Relaxed structures from a DFT study of Te on Ge's site at the coherent twin boundary on (111) in Ge (Fd-3m)

They can include metastable forms, forms that only their symmetry keeps from distorting, and reference structures, such as a clean host or a free molecule. Many lattices were held, and may come from another functional. Learned potentials proposed many of the starting structures, and made any amorphous part.

A periodic cell with the fault and a point defect at one site (239 Ge and 1 Te atoms), relaxed in r2SCAN:
240
Lattice="12.0491 -6.9566 0 0 13.9131 0 0 0 32.8123" pbc="T T T"
Ge 0.002 0.001 0.22
Ge 6.029 -3.479 2.427
Ge 9.987 -3.432 2.388
Ge 4.084 0.025 2.388
Ge 8.034 0.002 2.435
Ge 10.028 3.409 2.388
Ge 2.063 3.525 2.388
Ge 6.02 3.476 2.427
Ge 0.001 6.961 2.427
Ge 4.018 6.957 2.435
Ge 7.966 6.981 2.387
Ge 2.021 10.365 2.388
Ge 8.029 -4.635 3.272
Ge 2.279 -1.315 3.343
Ge 6.047 -1.168 3.264
Ge 10.04 -1.135 3.264
Ge 4.02 2.321 3.273
Ge 8.013 2.307 3.265
Ge 0.001 2.632 3.343
Ge 9.773 5.643 3.341
Ge 2.012 5.822 3.264
Ge 6.004 5.787 3.264
Ge 0 9.271 3.272
Ge 4.037 9.263 3.264
Te 0.001 0.001 3.356
Ge 8.028 -4.636 5.729
Ge 6.031 -1.166 5.725
Ge 10.042 -1.15 5.725
Ge 4.019 2.321 5.729
Ge 8.022 2.317 5.726
Ge 12.048 2.314 5.729
Ge 2.005 5.807 5.725
Ge 6.017 5.79 5.726
Ge 4.025 9.273 5.725
Ge 2.07 -1.196 5.792
Ge -0.001 2.391 5.792
Ge 9.979 5.762 5.791
Ge 10.038 -5.795 6.537
Ge 8.042 -2.314 6.547
Ge 6.024 1.15 6.547
Ge 2.01 1.161 6.537
Ge 10.032 1.165 6.547
Ge 4.007 4.643 6.547
Ge 2.017 8.122 6.547
Ge 6.025 8.106 6.547
Ge 0 11.591 6.537
Ge 4.067 -2.347 6.607
Ge 7.984 4.61 6.607
Ge 0 4.696 6.607
Ge 10.039 -5.796 9.021
Ge 8.036 -2.318 9.029
Ge 2.009 1.16 9.021
Ge 6.022 1.156 9.028
Ge 10.038 1.163 9.029
Ge 4.012 4.638 9.028
Ge 2.01 8.12 9.029
Ge 6.026 8.113 9.028
Ge 0 11.593 9.021
Ge 4.038 -2.331 9.069
Ge 8.011 4.626 9.069
Ge 0 4.663 9.069
Ge 8.033 -4.638 9.848
Ge 12.048 -4.633 9.844
Ge 2.011 -1.162 9.844
Ge 4.014 2.318 9.848
Ge 12.048 2.32 9.848
Ge 10.035 5.795 9.844
Ge 6.036 -1.157 9.867
Ge 10.031 -1.15 9.867
Ge 8.027 2.307 9.866
Ge 2.015 5.807 9.867
Ge 6.011 5.8 9.866
Ge 4.019 9.263 9.867
Ge 8.033 -4.637 12.304
Ge 2.008 -1.159 12.301
Ge 6.031 -1.156 12.318
Ge 10.036 -1.155 12.318
Ge 0 2.319 12.301
Ge 4.016 2.319 12.304
Ge 8.032 2.313 12.318
Ge 2.013 5.802 12.318
Ge 6.019 5.8 12.317
Ge 10.041 5.798 12.301
Ge 0 9.276 12.304
Ge 4.017 9.27 12.318
Ge 6.025 -3.479 13.125
Ge 10.041 -3.479 13.121
Ge -0.001 0 13.12
Ge 4.015 0 13.121
Ge 8.032 0 13.143
Ge 2.007 3.478 13.121
Ge 6.022 3.478 13.124
Ge 10.04 3.479 13.121
Ge -0.001 6.958 13.125
Ge 4.016 6.957 13.143
Ge 8.033 6.957 13.121
Ge 2.007 10.436 13.122
Ge 6.026 -3.478 15.581
Ge 10.042 -3.479 15.579
Ge 0 0 15.577
Ge 4.016 0.001 15.579
Ge 8.033 0.001 15.594
Ge 2.008 3.478 15.579
Ge 6.024 3.478 15.581
Ge 10.042 3.479 15.579
Ge 0 6.958 15.581
Ge 4.017 6.957 15.593
Ge 8.034 6.957 15.578
Ge 2.008 10.436 15.579
Ge 10.041 -5.797 16.396
Ge 4.016 -2.319 16.396
Ge 8.033 -2.321 16.4
Ge 2.007 1.159 16.396
Ge 6.022 1.16 16.399
Ge 10.042 1.161 16.4
Ge 0 4.638 16.396
Ge 4.015 4.635 16.399
Ge 8.032 4.638 16.395
Ge 2.006 8.118 16.4
Ge 6.027 8.117 16.399
Ge 0 11.595 16.396
Ge 10.042 -5.797 18.853
Ge 4.017 -2.318 18.852
Ge 8.034 -2.32 18.854
Ge 2.009 1.159 18.853
Ge 6.023 1.161 18.854
Ge 10.043 1.161 18.855
Ge 0.001 4.637 18.852
Ge 4.017 4.636 18.854
Ge 8.034 4.638 18.852
Ge 2.007 8.117 18.855
Ge 6.027 8.117 18.854
Ge 0.001 11.595 18.853
Ge 8.034 -4.638 19.671
Ge 2.008 -1.159 19.669
Ge 6.025 -1.159 19.667
Ge 10.041 -1.159 19.667
Ge 0 2.318 19.669
Ge 4.015 2.318 19.672
Ge 8.033 2.319 19.667
Ge 2.008 5.797 19.667
Ge 6.024 5.797 19.667
Ge 10.041 5.797 19.669
Ge 0 9.277 19.672
Ge 4.016 9.275 19.667
Ge 8.035 -4.638 22.124
Ge 2.009 -1.159 22.123
Ge 6.026 -1.158 22.12
Ge 10.042 -1.16 22.12
Ge 0.002 2.319 22.123
Ge 4.018 2.319 22.124
Ge 8.035 2.319 22.12
Ge 2.01 5.797 22.121
Ge 6.026 5.798 22.12
Ge 10.043 5.798 22.123
Ge 0.002 9.276 22.125
Ge 4.017 9.276 22.12
Ge 6.023 -3.477 22.938
Ge 10.042 -3.478 22.943
Ge 0.001 0 22.946
Ge 4.017 -0.001 22.943
Ge 8.034 0 22.942
Ge 2.009 3.479 22.943
Ge 6.027 3.479 22.938
Ge 10.041 3.478 22.943
Ge 0.001 6.954 22.938
Ge 4.017 6.957 22.941
Ge 8.033 6.956 22.943
Ge 2.009 10.435 22.943
Ge 6.022 -3.476 25.413
Ge 10.042 -3.48 25.419
Ge 0.001 0 25.424
Ge 4.016 0.001 25.42
Ge 8.034 0 25.42
Ge 2.01 3.476 25.42
Ge 6.029 3.48 25.413
Ge 10.044 3.479 25.42
Ge 0.001 6.952 25.414
Ge 4.017 6.956 25.42
Ge 8.035 6.958 25.419
Ge 2.007 10.435 25.419
Ge 8.029 -4.634 26.234
Ge 2.011 -1.16 26.244
Ge 6.025 -1.158 26.237
Ge 10.043 -1.161 26.237
Ge 0.002 2.32 26.244
Ge 4.024 2.322 26.234
Ge 8.036 2.321 26.237
Ge 2.01 5.795 26.237
Ge 6.029 5.798 26.237
Ge 10.042 5.797 26.244
Ge 0.002 9.269 26.234
Ge 4.017 9.277 26.237
Ge 8.033 -4.638 28.686
Ge 2.002 -1.156 28.698
Ge 6.022 -1.158 28.692
Ge 10.042 -1.164 28.692
Ge 0.001 2.311 28.698
Ge 4.017 2.319 28.686
Ge 8.037 2.32 28.692
Ge 2.009 5.793 28.692
Ge 6.028 5.799 28.692
Ge 10.048 5.801 28.698
Ge 0.001 9.275 28.686
Ge 4.014 9.277 28.692
Ge 10.035 -5.793 29.516
Ge 4.014 -2.316 29.509
Ge 8.03 -2.319 29.502
Ge 2.017 1.164 29.516
Ge 6.028 1.164 29.502
Ge 10.045 1.155 29.502
Ge 0.001 4.633 29.509
Ge 4.022 4.637 29.502
Ge 8.038 4.64 29.509
Ge 2.007 8.112 29.502
Ge 6.024 8.12 29.502
Ge 0.001 11.586 29.516
Ge 10.112 -5.838 31.968
Ge 4.017 -2.319 31.97
Ge 8.033 -2.319 31.961
Ge 1.939 1.119 31.968
Ge 6.025 1.159 31.961
Ge 10.041 1.159 31.961
Ge 0.001 4.638 31.97
Ge 4.017 4.638 31.961
Ge 8.033 4.638 31.97
Ge 2.008 8.116 31.961
Ge 6.025 8.116 31.96
Ge 0 11.675 31.968
Ge 10.038 -3.502 32.744
Ge 3.999 0.016 32.744
Ge 2.013 3.455 32.744
Ge 10.065 3.487 32.744
Ge 8.052 6.972 32.744
Ge 1.987 10.444 32.745
Ge 6.027 -3.479 32.78
Ge 8.034 0 32.784
Ge 6.024 3.478 32.779
Ge 0.001 6.959 32.78
Ge 4.017 6.957 32.784

A periodic cell with the fault and a point defect at one site (239 Ge and 1 Te atoms), relaxed in r2SCAN:
240
Lattice="12.0491 -6.9566 0 0 13.9131 0 0 0 32.8123" pbc="T T T"
Ge 10.008 3.455 0.03
Ge 7.998 6.936 0.03
Te 0.756 0.435 2.139
Ge 9.957 -3.454 2.445
Ge 1.988 10.347 2.445
Ge 6.033 -3.479 2.453
Ge 4.119 -0.013 2.461
Ge 8.066 0.018 2.451
Ge 6.023 3.476 2.459
Ge 2.049 3.572 2.461
Ge 10.011 3.554 2.49
Ge 8.085 6.891 2.49
Ge 0.005 6.963 2.453
Ge 4.05 6.974 2.451
Ge 10.247 5.914 3.193
Ge 6.107 -1.171 3.278
Ge 10.051 -1.143 3.275
Ge 4.014 2.316 3.276
Ge 8.038 2.326 3.269
Ge 11.99 2.317 3.272
Ge 6.036 5.796 3.269
Ge 2.041 5.872 3.277
Ge 8.003 9.222 3.272
Ge 4.037 9.273 3.275
Ge 12.028 -4.342 3.388
Ge 2.257 12.584 3.389
Ge 6.029 -1.164 5.733
Ge 10.031 -1.159 5.734
Ge 4.023 2.322 5.731
Ge 8.024 2.323 5.726
Ge 12.042 2.316 5.73
Ge 2.006 5.803 5.733
Ge 6.024 5.788 5.726
Ge 10.005 5.776 5.653
Ge 4.012 9.266 5.733
Ge 8.027 9.27 5.73
Ge 12.017 -4.643 5.811
Ge 1.988 12.728 5.811
Ge 8.03 -2.327 6.559
Ge 12.043 -2.301 6.572
Ge 2.016 1.163 6.553
Ge 6.027 1.154 6.553
Ge 10.031 1.161 6.551
Ge 4.013 4.643 6.553
Ge 8.03 4.636 6.563
Ge 11.992 4.632 6.558
Ge 2 8.117 6.559
Ge 6.022 8.106 6.552
Ge 10.008 8.068 6.558
Ge 4.029 11.58 6.573
Ge 8.031 -2.324 9.036
Ge 12.045 -2.312 9.048
Ge 2.003 1.157 9.034
Ge 6.02 1.157 9.032
Ge 10.033 1.158 9.031
Ge 4.011 4.637 9.032
Ge 8.017 4.63 9.037
Ge 12.035 4.634 9.033
Ge 2.002 8.119 9.036
Ge 6.019 8.111 9.031
Ge 10.03 8.107 9.033
Ge 4.02 11.589 9.048
Ge 12.038 -4.641 9.849
Ge 2 12.747 9.849
Ge 6.025 -1.16 9.858
Ge 10.032 -1.158 9.859
Ge 4.01 2.317 9.852
Ge 8.025 2.315 9.859
Ge 12.039 2.316 9.855
Ge 2.007 5.799 9.858
Ge 6.016 5.794 9.859
Ge 10.026 5.789 9.857
Ge 4.012 9.268 9.859
Ge 8.025 9.269 9.855
Ge 12.044 -4.64 12.305
Ge 6.021 -1.16 12.312
Ge 10.034 -1.159 12.312
Ge 4.011 2.318 12.307
Ge 8.028 2.315 12.312
Ge 12.042 2.318 12.309
Ge 2.005 5.798 12.311
Ge 6.017 5.798 12.312
Ge 10.033 5.794 12.31
Ge 4.011 9.273 12.312
Ge 8.027 9.273 12.309
Ge 2.002 12.753 12.305
Ge 10.035 -3.48 13.123
Ge 4.01 -0.001 13.123
Ge 8.027 -0.002 13.132
Ge 12.043 -0.001 13.125
Ge 2.002 3.477 13.123
Ge 6.019 3.477 13.124
Ge 10.034 3.476 13.127
Ge 4.01 6.955 13.132
Ge 8.026 6.955 13.127
Ge 12.041 6.954 13.123
Ge 2.001 10.434 13.124
Ge 6.019 10.433 13.125
Ge 10.036 -3.479 15.581
Ge 4.011 0 15.58
Ge 8.028 -0.001 15.586
Ge 12.044 0 15.582
Ge 2.003 3.478 15.58
Ge 6.019 3.478 15.581
Ge 10.036 3.478 15.583
Ge 4.01 6.957 15.586
Ge 8.027 6.956 15.583
Ge 12.044 6.956 15.58
Ge 2.003 10.435 15.581
Ge 6.02 10.435 15.581
Ge 8.028 -2.32 16.399
Ge 12.044 -2.32 16.398
Ge 2.002 1.159 16.398
Ge 6.018 1.159 16.399
Ge 10.036 1.159 16.399
Ge 4.01 4.637 16.399
Ge 8.027 4.637 16.399
Ge 12.043 4.637 16.399
Ge 2.001 8.116 16.399
Ge 6.019 8.116 16.398
Ge 10.035 8.115 16.398
Ge 4.01 11.594 16.398
Ge 8.029 -2.321 18.855
Ge 12.045 -2.32 18.855
Ge 2.004 1.159 18.855
Ge 6.019 1.159 18.855
Ge 10.037 1.158 18.854
Ge 4.012 4.636 18.855
Ge 8.028 4.637 18.856
Ge 12.045 4.637 18.856
Ge 2.003 8.116 18.856
Ge 6.02 8.116 18.854
Ge 10.037 8.115 18.855
Ge 4.012 11.594 18.855
Ge 12.044 -4.639 19.672
Ge 6.02 -1.16 19.67
Ge 10.036 -1.161 19.67
Ge 4.011 2.318 19.673
Ge 8.029 2.317 19.669
Ge 12.043 2.318 19.672
Ge 2.003 5.796 19.67
Ge 6.019 5.797 19.669
Ge 10.036 5.796 19.672
Ge 4.011 9.274 19.67
Ge 8.028 9.274 19.672
Ge 2.003 12.753 19.672
Ge 12.046 -4.639 22.126
Ge 6.022 -1.16 22.124
Ge 10.037 -1.161 22.123
Ge 4.014 2.318 22.127
Ge 8.033 2.316 22.122
Ge 12.046 2.316 22.126
Ge 2.006 5.796 22.124
Ge 6.022 5.799 22.122
Ge 10.038 5.796 22.126
Ge 4.013 9.273 22.124
Ge 8.029 9.274 22.126
Ge 2.005 12.752 22.126
Ge 10.036 -3.479 22.944
Ge 4.013 -0.003 22.945
Ge 8.029 -0.002 22.947
Ge 12.045 -0.004 22.944
Ge 2.004 3.477 22.945
Ge 6.026 3.479 22.936
Ge 10.037 3.476 22.946
Ge 4.013 6.955 22.947
Ge 8.029 6.955 22.946
Ge 12.046 6.955 22.948
Ge 2.005 10.431 22.944
Ge 6.019 10.434 22.944
Ge 10.035 -3.478 25.42
Ge 4.016 -0.003 25.423
Ge 8.031 -0.001 25.425
Ge 12.047 -0.008 25.42
Ge 2.007 3.477 25.422
Ge 6.034 3.483 25.409
Ge 10.039 3.475 25.424
Ge 4.015 6.954 25.425
Ge 8.03 6.955 25.424
Ge 12.047 6.954 25.426
Ge 2.006 10.428 25.42
Ge 6.018 10.435 25.42
Ge 12.044 -4.636 26.24
Ge 6.024 -1.161 26.246
Ge 10.039 -1.161 26.247
Ge 4.03 2.325 26.22
Ge 8.033 2.318 26.247
Ge 2.008 5.795 26.247
Ge 6.024 5.796 26.247
Ge 10.039 5.795 26.245
Ge -0.001 9.267 26.236
Ge 4.015 9.273 26.247
Ge 8.026 9.277 26.236
Ge 2.008 12.747 26.24
Ge 8.022 -4.632 28.687
Ge 2.012 -1.162 28.693
Ge 6.024 -1.16 28.702
Ge 10.039 -1.16 28.703
Ge 0.001 2.32 28.693
Ge 4.045 2.333 28.664
Ge 8.035 2.316 28.703
Ge 2.009 5.793 28.703
Ge 6.025 5.797 28.703
Ge 10.033 5.791 28.7
Ge 0.001 9.26 28.687
Ge 4.016 9.271 28.703
Ge 8.032 -2.319 29.522
Ge 2.043 1.177 29.451
Ge 6.028 1.159 29.52
Ge 10.042 1.158 29.523
Ge -0.001 4.636 29.519
Ge 4.019 4.638 29.521
Ge 8.029 4.633 29.526
Ge 2.009 8.112 29.522
Ge 6.026 8.115 29.523
Ge 10.029 8.12 29.495
Ge -0.001 11.579 29.495
Ge 4.017 11.591 29.518
Ge 2.048 1.179 31.894
Ge 4.024 -2.323 31.978
Ge 8.025 -2.324 31.982
Ge 6.021 1.154 31.982
Ge 10.031 1.154 31.983
Ge 0.002 4.643 31.978
Ge 4.011 4.634 31.982
Ge 8.025 4.631 31.984
Ge 12.018 4.553 31.954
Ge 2.001 8.109 31.982
Ge 6.017 8.106 31.983
Ge 9.954 8.128 31.954
Ge 12.024 6.94 32.48
Ge 10.043 -3.473 32.796
Ge 4.013 -0.009 32.804
Ge 8.03 -0.008 32.805
Ge 12.04 0.002 32.807
Ge 2 3.476 32.804
Ge 6.018 3.472 32.809
Ge 4.01 6.955 32.804
Ge 2.016 10.431 32.796
Ge 6.024 10.423 32.807

A periodic cell with the fault and a point defect at one site (239 Ge and 1 Te atoms), relaxed in r2SCAN:
240
Lattice="12.0491 -6.9566 0 0 13.9131 0 0 0 32.8123" pbc="T T T"
Te 0.001 0 2.258
Ge 6.024 -3.478 2.434
Ge 10.014 -3.454 2.438
Ge 4.052 0.011 2.438
Ge 8.034 0 2.43
Ge 10.033 3.442 2.438
Ge 2.036 3.503 2.438
Ge 6.025 3.478 2.434
Ge 0.001 6.955 2.434
Ge 4.018 6.957 2.43
Ge 7.998 6.967 2.438
Ge 2.017 10.398 2.438
Ge 8.027 -4.634 3.276
Ge 2.137 -1.233 3.345
Ge 6.04 -1.167 3.274
Ge 10.043 -1.143 3.274
Ge 4.024 2.323 3.276
Ge 8.02 2.312 3.275
Ge 0.001 2.466 3.345
Ge 9.916 5.724 3.346
Ge 2.01 5.813 3.274
Ge 6.012 5.789 3.275
Ge 0.001 9.268 3.276
Ge 4.032 9.268 3.274
Ge 8.025 -4.634 5.73
Ge 6.029 -1.159 5.729
Ge 10.038 -1.157 5.729
Ge 4.024 2.323 5.73
Ge 8.031 2.314 5.729
Ge 2.011 5.8 5.729
Ge 6.02 5.797 5.729
Ge 0 9.265 5.73
Ge 4.018 9.27 5.729
Ge 2.011 -1.162 5.782
Ge 0 2.322 5.782
Ge 10.038 5.795 5.783
Ge 10.028 -5.789 6.568
Ge 4.032 -2.328 6.564
Ge 8.035 -2.317 6.559
Ge 2.023 1.167 6.567
Ge 6.026 1.157 6.559
Ge 10.04 1.159 6.558
Ge 4.016 4.639 6.558
Ge 8.018 4.629 6.565
Ge 0.001 4.655 6.564
Ge 2.011 8.116 6.559
Ge 6.024 8.114 6.559
Ge 0.001 11.578 6.568
Ge 10.04 -5.796 9.045
Ge 4.022 -2.323 9.042
Ge 8.034 -2.319 9.036
Ge 2.01 1.16 9.044
Ge 6.025 1.158 9.036
Ge 10.041 1.16 9.036
Ge 0 4.643 9.042
Ge 4.016 4.637 9.036
Ge 8.028 4.634 9.042
Ge 2.009 8.116 9.036
Ge 6.025 8.114 9.036
Ge 0 11.592 9.045
Ge 8.029 -4.637 9.86
Ge 2.011 -1.162 9.858
Ge 6.027 -1.16 9.859
Ge 10.038 -1.158 9.86
Ge -0.001 2.321 9.859
Ge 4.018 2.319 9.86
Ge 8.031 2.315 9.859
Ge 2.01 5.798 9.859
Ge 6.021 5.797 9.859
Ge 10.037 5.795 9.859
Ge 0 9.271 9.86
Ge 4.017 9.272 9.86
Ge 8.033 -4.638 12.313
Ge 2.009 -1.16 12.313
Ge 6.026 -1.159 12.313
Ge 10.041 -1.159 12.313
Ge 0.001 2.319 12.313
Ge 4.018 2.319 12.313
Ge 8.034 2.317 12.313
Ge 2.01 5.797 12.313
Ge 6.024 5.797 12.313
Ge 10.041 5.797 12.313
Ge 0.001 9.274 12.313
Ge 4.017 9.274 12.313
Ge 6.024 -3.478 13.128
Ge 10.041 -3.479 13.128
Ge 0 -0.001 13.128
Ge 4.017 -0.001 13.128
Ge 8.033 -0.001 13.13
Ge 2.009 3.478 13.128
Ge 6.026 3.478 13.128
Ge 10.041 3.477 13.128
Ge 0 6.955 13.128
Ge 4.016 6.956 13.13
Ge 8.032 6.956 13.128
Ge 2.008 10.434 13.128
Ge 6.024 -3.478 15.584
Ge 10.041 -3.479 15.585
Ge 0.001 0 15.585
Ge 4.017 0 15.585
Ge 8.033 0 15.587
Ge 2.009 3.478 15.585
Ge 6.026 3.479 15.584
Ge 10.042 3.478 15.585
Ge 0.001 6.955 15.584
Ge 4.017 6.956 15.586
Ge 8.033 6.957 15.585
Ge 2.008 10.435 15.585
Ge 10.04 -5.798 16.402
Ge 4.015 -2.319 16.402
Ge 8.032 -2.32 16.4
Ge 2.008 1.159 16.402
Ge 6.024 1.16 16.4
Ge 10.042 1.159 16.4
Ge 0 4.636 16.402
Ge 4.017 4.636 16.4
Ge 8.034 4.638 16.402
Ge 2.007 8.115 16.4
Ge 6.025 8.116 16.4
Ge 0 11.594 16.402
Ge 10.041 -5.796 18.859
Ge 4.015 -2.318 18.858
Ge 8.031 -2.32 18.856
Ge 2.009 1.16 18.859
Ge 6.025 1.162 18.855
Ge 10.043 1.159 18.855
Ge 0 4.637 18.859
Ge 4.018 4.637 18.855
Ge 8.034 4.639 18.858
Ge 2.007 8.116 18.856
Ge 6.025 8.118 18.856
Ge 0 11.594 18.859
Ge 8.032 -4.637 19.676
Ge 2.007 -1.159 19.675
Ge 6.024 -1.157 19.67
Ge 10.038 -1.161 19.669
Ge 0 2.318 19.675
Ge 4.017 2.319 19.675
Ge 8.035 2.318 19.669
Ge 2.01 5.796 19.669
Ge 6.024 5.8 19.669
Ge 10.042 5.798 19.675
Ge 0 9.275 19.676
Ge 4.014 9.274 19.669
Ge 8.032 -4.635 22.131
Ge 2.007 -1.157 22.129
Ge 6.024 -1.153 22.122
Ge 10.038 -1.161 22.122
Ge 0.001 2.318 22.13
Ge 4.019 2.322 22.131
Ge 8.038 2.319 22.122
Ge 2.012 5.795 22.122
Ge 6.026 5.803 22.122
Ge 10.043 5.8 22.129
Ge 0.001 9.275 22.131
Ge 4.013 9.276 22.122
Ge 6.016 -3.472 22.935
Ge 10.041 -3.478 22.949
Ge 4.016 0.001 22.949
Ge 8.033 0.001 22.947
Ge 2.008 3.479 22.949
Ge 6.033 3.484 22.935
Ge 10.041 3.48 22.948
Ge 0 6.948 22.935
Ge 4.016 6.958 22.947
Ge 8.033 6.957 22.949
Ge 2.008 10.436 22.948
Ge 0 0.001 22.957
Ge 6.009 -3.468 25.407
Ge 10.04 -3.481 25.426
Ge 0 0.001 25.436
Ge 4.014 0.004 25.426
Ge 8.033 0.001 25.426
Ge 2.009 3.476 25.426
Ge 6.04 3.489 25.407
Ge 10.045 3.48 25.426
Ge 0 6.94 25.407
Ge 4.017 6.958 25.426
Ge 8.035 6.961 25.426
Ge 2.005 10.437 25.426
Ge 8.012 -4.623 26.216
Ge 6.023 -1.155 26.245
Ge 10.041 -1.162 26.245
Ge 4.039 2.333 26.216
Ge 8.038 2.322 26.245
Ge 2.011 5.795 26.245
Ge 6.029 5.802 26.245
Ge 0.001 9.252 26.216
Ge 4.013 9.278 26.245
Ge 2.01 -1.158 26.261
Ge 0.001 2.321 26.262
Ge 10.042 5.799 26.261
Ge 8.004 -4.62 28.656
Ge 6.02 -1.15 28.704
Ge 10.036 -1.167 28.703
Ge 1.991 -1.149 28.722
Ge -0.001 2.3 28.722
Ge 4.044 2.335 28.656
Ge 8.042 2.32 28.704
Ge 2.013 5.79 28.704
Ge 6.03 5.806 28.704
Ge 10.058 5.808 28.722
Ge 0 9.242 28.656
Ge 4.007 9.276 28.704
Ge 9.993 -5.768 29.511
Ge 4.009 -2.313 29.509
Ge 8.022 -2.319 29.506
Ge 2.056 1.188 29.512
Ge 6.029 1.172 29.505
Ge 10.048 1.15 29.506
Ge 0.001 4.63 29.509
Ge 4.029 4.637 29.505
Ge 8.042 4.644 29.509
Ge 2.002 8.108 29.506
Ge 6.02 8.128 29.506
Ge 0.001 11.539 29.511
Ge 0 0 31.596
Ge 9.981 -5.761 31.979
Ge 4.016 -2.318 31.972
Ge 8.025 -2.311 31.969
Ge 10.039 1.148 31.969
Ge 2.068 1.194 31.979
Ge 6.035 1.164 31.968
Ge 0.001 4.637 31.972
Ge 4.026 4.645 31.968
Ge 8.035 4.639 31.971
Ge 2.011 8.105 31.969
Ge 6.014 8.12 31.969
Ge 0.001 11.524 31.979
Ge 6.024 -3.477 32.787
Ge 10.03 -3.459 32.794
Ge 4.039 0.003 32.794
Ge 8.032 0 32.78
Ge 2.022 3.496 32.794
Ge 6.028 3.48 32.787
Ge 10.032 3.459 32.794
Ge 0.001 6.956 32.787
Ge 4.017 6.956 32.78
Ge 8.012 6.958 32.794
Ge 2.019 10.416 32.794
